Relaxed structures: P-3m1 Ge2Sb2Te5(0001) on Fd-3m Si(111)

7 cells of Ge2Sb2Te5(0001) on 9 of Si(111), with [1-540] along [10-1]; the film is strained by +2.6% and +2.6% in the plane and −2.5% along its normal. The learned potential PET-MAD placed the film on the substrate, for up to three pairs of terminations. DFT then relaxed up to 6 Å on each side of the interface, with the rest of the substrate held and the rest of the film rigid, and the same atoms of each slab alone.

The interface (28 Ge, 9 H, 28 Sb, 144 Si and 70 Te atoms), relaxed in r2SCAN+rVV10:
279
Lattice="11.5209 0 0 -5.7604 9.9774 0 0 0 71.68" pbc="T T F"
H 0.012 0.006 7.084
H 3.852 0.006 7.084
H 7.692 0.006 7.084
H -1.909 3.332 7.084
H 1.932 3.332 7.084
H 5.772 3.332 7.084
H -3.829 6.657 7.084
H 0.012 6.657 7.084
H 3.852 6.657 7.084
Si 0.009 0.004 8.578
Si 3.849 0.004 8.578
Si 7.689 0.004 8.578
Si -1.911 3.33 8.578
Si 1.929 3.33 8.578
Si 5.769 3.33 8.578
Si -3.832 6.656 8.578
Si 0.009 6.656 8.578
Si 3.849 6.656 8.578
Si 1.928 1.111 9.334
Si 5.768 1.111 9.334
Si 9.608 1.111 9.334
Si 0.008 4.437 9.334
Si 3.848 4.437 9.334
Si 7.688 4.437 9.334
Si -1.912 7.763 9.334
Si 1.928 7.763 9.334
Si 5.768 7.763 9.334
Si 1.929 1.112 11.683
Si 5.77 1.112 11.683
Si 9.61 1.112 11.683
Si 0.009 4.438 11.683
Si 3.85 4.438 11.683
Si 7.69 4.438 11.683
Si -1.911 7.764 11.683
Si 1.929 7.764 11.683
Si 5.77 7.764 11.683
Si 0.01 2.22 12.462
Si 3.85 2.22 12.462
Si 7.69 2.22 12.462
Si -1.91 5.546 12.462
Si 1.93 5.546 12.462
Si 5.77 5.546 12.462
Si -3.831 8.872 12.462
Si 0.01 8.872 12.462
Si 3.85 8.872 12.462
Si 0 2.217 14.809
Si 3.84 2.217 14.809
Si 7.681 2.217 14.809
Si -1.92 5.543 14.809
Si 1.92 5.543 14.809
Si 5.76 5.543 14.809
Si -3.84 8.869 14.809
Si 0 8.869 14.809
Si 3.84 8.869 14.809
Si 0 0 15.593
Si 3.84 0 15.593
Si 7.681 0 15.593
Si -1.92 3.326 15.593
Si 1.92 3.326 15.593
Si 5.76 3.326 15.593
Si -3.84 6.652 15.593
Si 0 6.652 15.593
Si 3.84 6.652 15.593
Si 0 0 17.945
Si 3.84 0 17.945
Si 7.681 0 17.945
Si -1.92 3.326 17.945
Si 1.92 3.326 17.945
Si 5.76 3.326 17.945
Si -3.84 6.652 17.945
Si 0 6.652 17.945
Si 3.84 6.652 17.945
Si 1.92 1.109 18.729
Si 5.76 1.109 18.729
Si 9.601 1.109 18.729
Si 0 4.434 18.729
Si 3.84 4.434 18.729
Si 7.681 4.434 18.729
Si -1.92 7.76 18.729
Si 1.92 7.76 18.729
Si 5.76 7.76 18.729
Si 1.92 1.109 21.08
Si 5.76 1.109 21.08
Si 9.601 1.109 21.08
Si 0 4.434 21.08
Si 3.84 4.434 21.08
Si 7.681 4.434 21.08
Si -1.92 7.76 21.08
Si 1.92 7.76 21.08
Si 5.76 7.76 21.08
Si 0 2.217 21.864
Si 3.84 2.217 21.864
Si 7.681 2.217 21.864
Si -1.92 5.543 21.864
Si 1.92 5.543 21.864
Si 5.76 5.543 21.864
Si -3.84 8.869 21.864
Si 0 8.869 21.864
Si 3.84 8.869 21.864
Si 0 2.217 24.216
Si 3.84 2.217 24.216
Si 7.681 2.217 24.216
Si -1.92 5.543 24.216
Si 1.92 5.543 24.216
Si 5.76 5.543 24.216
Si -3.84 8.869 24.216
Si 0 8.869 24.216
Si 3.84 8.869 24.216
Si 0 0 25
Si 3.84 0 25
Si 7.681 0 25
Si -1.92 3.326 25
Si 1.92 3.326 25
Si 5.76 3.326 25
Si -3.84 6.652 25
Si 0 6.652 25
Si 3.84 6.652 25
Si 5.754 3.325 27.338
Si -1.899 3.298 27.355
Si 1.926 3.35 27.357
Si -3.822 6.629 27.355
Si -0.001 6.648 27.361
Si 3.846 6.685 27.355
Si -1.955 9.964 27.355
Si 1.887 9.972 27.357
Si 5.759 9.975 27.366
Si 5.71 1.113 28.11
Si 7.694 4.394 28.1
Si 3.858 4.472 28.109
Si 1.902 1.139 28.153
Si 9.576 1.075 28.151
Si 0.001 4.433 28.161
Si -1.923 7.751 28.16
Si 1.912 7.764 28.159
Si 5.796 7.755 28.15
Si 7.747 4.385 30.442
Si 5.684 1.062 30.454
Si 9.542 1.071 30.529
Si 1.908 1.166 30.533
Si 0.01 4.504 30.521
Si 3.83 4.53 30.452
Si -1.863 7.716 30.52
Si 1.847 7.734 30.516
Si 5.813 7.729 30.527
Si 7.587 2.159 31.227
Si -0.075 2.255 31.2
Si 3.828 2.33 31.219
Si 5.855 5.49 31.225
Si 3.834 8.788 31.2
Si -3.776 8.899 31.2
Si -1.933 5.516 31.377
Si 1.932 5.557 31.402
Si -0.019 8.883 31.402
Te 3.292 3.544 33.644
Te 6.775 0.988 33.652
Te 7.287 5.319 33.656
Te 0.014 6.609 33.709
Te 3.984 8.104 33.738
Te -3.283 9.312 33.746
Te -0.686 2.414 33.751
Sb 5.772 9.936 35.44
Sb 4.186 1.437 35.459
Sb 8.185 2.83 35.464
Sb 0.881 4.335 35.479
Sb 5.009 5.609 35.47
Sb -2.384 7.011 35.466
Sb 1.561 8.523 35.465
Te 9.072 0.52 37.335
Te 1.732 1.809 37.325
Te 5.8 3.301 37.305
Te 6.512 7.523 37.333
Te -1.605 4.742 37.451
Te 2.44 6.141 37.456
Te -0.78 8.972 37.47
Ge 6.599 0.918 39.049
Ge -0.807 2.344 39.049
Ge 3.308 3.769 39.049
Ge 7.422 5.194 39.049
Ge 0.016 6.62 39.049
Ge 4.13 8.045 39.049
Ge -3.276 9.47 39.049
Te 4.131 1.388 40.736
Te 8.246 2.813 40.736
Te 0.839 4.238 40.736
Te 4.954 5.664 40.736
Te -2.452 7.089 40.736
Te 1.662 8.514 40.736
Te 5.777 9.94 40.736
Ge 9.065 0.444 42.426
Ge 1.659 1.869 42.426
Ge 5.773 3.294 42.426
Ge -1.633 4.72 42.426
Ge 2.481 6.145 42.426
Ge 6.596 7.57 42.426
Ge -0.81 8.996 42.426
Te 6.599 0.914 44.049
Te -0.808 2.34 44.049
Te 3.307 3.765 44.049
Te 7.422 5.191 44.049
Te 0.015 6.616 44.049
Te 4.13 8.041 44.049
Te -3.276 9.467 44.049
Sb 4.126 1.393 46.029
Sb 8.24 2.818 46.029
Sb 0.834 4.243 46.029
Sb 4.949 5.669 46.029
Sb -2.458 7.094 46.029
Sb 1.657 8.519 46.029
Sb 5.771 9.945 46.029
Te 9.066 0.44 47.679
Te 1.66 1.865 47.679
Te 5.775 3.291 47.679
Te -1.631 4.716 47.679
Te 2.483 6.141 47.679
Te 6.598 7.567 47.679
Te -0.809 8.992 47.679
Te 6.602 0.911 50.693
Te -0.804 2.336 50.693
Te 3.31 3.761 50.693
Te 7.425 5.187 50.693
Te 0.018 6.612 50.693
Te 4.133 8.037 50.693
Te -3.273 9.463 50.693
Sb 4.132 1.392 52.347
Sb 8.247 2.818 52.347
Sb 0.84 4.243 52.347
Sb 4.955 5.668 52.347
Sb -2.451 7.094 52.347
Sb 1.663 8.519 52.347
Sb 5.778 9.944 52.347
Te 9.07 0.436 54.327
Te 1.663 1.861 54.327
Te 5.778 3.287 54.327
Te -1.628 4.712 54.327
Te 2.486 6.137 54.327
Te 6.601 7.563 54.327
Te -0.805 8.988 54.327
Ge 6.599 0.918 55.952
Ge -0.807 2.344 55.952
Ge 3.308 3.769 55.952
Ge 7.422 5.194 55.952
Ge 0.016 6.62 55.952
Ge 4.13 8.045 55.952
Ge -3.276 9.47 55.952
Te 4.131 1.388 57.64
Te 8.246 2.813 57.64
Te 0.839 4.238 57.64
Te 4.954 5.664 57.64
Te -2.452 7.089 57.64
Te 1.662 8.514 57.64
Te 5.777 9.94 57.64
Ge 9.065 0.444 59.329
Ge 1.659 1.869 59.329
Ge 5.773 3.294 59.329
Ge -1.633 4.72 59.329
Ge 2.481 6.145 59.329
Ge 6.596 7.57 59.329
Ge -0.81 8.996 59.329
Te 6.601 0.914 60.96
Te -0.805 2.34 60.96
Te 3.309 3.765 60.96
Te 7.424 5.19 60.96
Te 0.018 6.616 60.96
Te 4.132 8.041 60.96
Te -3.274 9.466 60.96
Sb 4.131 1.397 62.93
Sb 8.245 2.822 62.93
Sb 0.839 4.247 62.93
Sb 4.953 5.673 62.93
Sb -2.453 7.098 62.93
Sb 1.662 8.523 62.93
Sb -5.745 9.949 62.93
Te 9.07 0.438 64.584
Te 1.664 1.864 64.584
Te 5.778 3.289 64.584
Te -1.628 4.714 64.584
Te 2.487 6.14 64.584
Te 6.601 7.565 64.584
Te -0.805 8.99 64.584

The strained slab of P-3m1 Ge2Sb2Te5(0001) alone (28 Ge, 28 Sb and 70 Te atoms), relaxed in r2SCAN+rVV10:
126
Lattice="11.5209 0 0 -5.7604 9.9774 0 0 0 44.8" pbc="T T F"
Te 6.599 0.908 7.006
Te -0.808 2.334 7.009
Te 3.305 3.758 7.008
Te 7.421 5.186 7.006
Te 0.015 6.611 7.006
Te 4.131 8.035 7.007
Te -3.276 9.461 7.006
Sb 4.128 1.391 8.66
Sb 8.24 2.817 8.66
Sb 0.834 4.243 8.66
Sb 4.95 5.667 8.659
Sb -2.456 7.093 8.659
Sb 1.66 8.518 8.659
Sb 5.773 9.944 8.66
Te 9.064 0.435 10.627
Te 1.659 1.862 10.628
Te 5.772 3.286 10.627
Te -1.633 4.713 10.627
Te 2.482 6.136 10.627
Te 6.597 7.563 10.625
Te -0.811 8.988 10.626
Ge 6.593 0.917 12.259
Ge -0.813 2.343 12.259
Ge 3.301 3.768 12.259
Ge 7.416 5.193 12.259
Ge 0.01 6.619 12.259
Ge 4.124 8.044 12.259
Ge -3.282 9.469 12.259
Te 4.125 1.386 13.947
Te 8.239 2.812 13.947
Te 0.833 4.237 13.947
Te 4.948 5.662 13.947
Te -2.459 7.088 13.947
Te 1.656 8.513 13.947
Te 5.771 9.938 13.947
Ge 9.059 0.443 15.636
Ge 1.652 1.868 15.636
Ge 5.767 3.293 15.636
Ge -1.639 4.718 15.636
Ge 2.475 6.144 15.636
Ge 6.59 7.569 15.636
Ge -0.816 8.995 15.636
Te 6.592 0.913 17.259
Te -0.814 2.339 17.259
Te 3.301 3.764 17.259
Te 7.415 5.189 17.259
Te 0.009 6.615 17.259
Te 4.124 8.04 17.259
Te -3.283 9.465 17.259
Sb 4.12 1.391 19.239
Sb 8.234 2.817 19.239
Sb 0.828 4.242 19.239
Sb 4.942 5.667 19.239
Sb -2.464 7.093 19.239
Sb 1.651 8.518 19.239
Sb 5.765 9.943 19.239
Te 9.06 0.439 20.889
Te 1.654 1.864 20.889
Te 5.769 3.289 20.889
Te -1.638 4.715 20.889
Te 2.477 6.14 20.889
Te 6.592 7.566 20.889
Te -0.815 8.991 20.889
Te 6.596 0.909 23.904
Te -0.811 2.335 23.904
Te 3.304 3.76 23.904
Te 7.418 5.186 23.904
Te 0.012 6.611 23.904
Te 4.127 8.036 23.904
Te -3.279 9.462 23.904
Sb 4.126 1.391 25.558
Sb 8.24 2.817 25.558
Sb 0.834 4.242 25.558
Sb 4.949 5.667 25.558
Sb -2.457 7.093 25.558
Sb 1.657 8.518 25.558
Sb 5.772 9.943 25.558
Te 9.064 0.435 27.537
Te 1.657 1.86 27.537
Te 5.772 3.285 27.537
Te -1.634 4.711 27.537
Te 2.48 6.136 27.537
Te 6.595 7.561 27.537
Te -0.812 8.987 27.537
Ge 6.593 0.917 29.163
Ge -0.813 2.343 29.163
Ge 3.301 3.768 29.163
Ge 7.416 5.193 29.163
Ge 0.01 6.619 29.163
Ge 4.124 8.044 29.163
Ge -3.282 9.469 29.163
Te 4.125 1.386 30.85
Te 8.239 2.812 30.85
Te 0.833 4.237 30.85
Te 4.948 5.662 30.85
Te -2.459 7.088 30.85
Te 1.656 8.513 30.85
Te 5.771 9.938 30.85
Ge 9.059 0.443 32.54
Ge 1.652 1.868 32.54
Ge 5.767 3.293 32.54
Ge -1.639 4.718 32.54
Ge 2.475 6.144 32.54
Ge 6.59 7.569 32.54
Ge -0.816 8.995 32.54
Te 6.595 0.913 34.171
Te -0.811 2.338 34.171
Te 3.303 3.764 34.171
Te 7.418 5.189 34.171
Te 0.011 6.614 34.171
Te 4.126 8.04 34.171
Te -3.28 9.465 34.171
Sb 4.124 1.395 36.141
Sb 8.239 2.821 36.141
Sb 0.833 4.246 36.141
Sb 4.947 5.672 36.141
Sb -2.459 7.097 36.141
Sb 1.656 8.522 36.141
Sb 5.77 9.947 36.141
Te 9.064 0.437 37.794
Te 1.658 1.863 37.794
Te 5.772 3.288 37.794
Te -1.634 4.713 37.794
Te 2.481 6.139 37.794
Te 6.595 7.564 37.794
Te -0.811 8.989 37.794
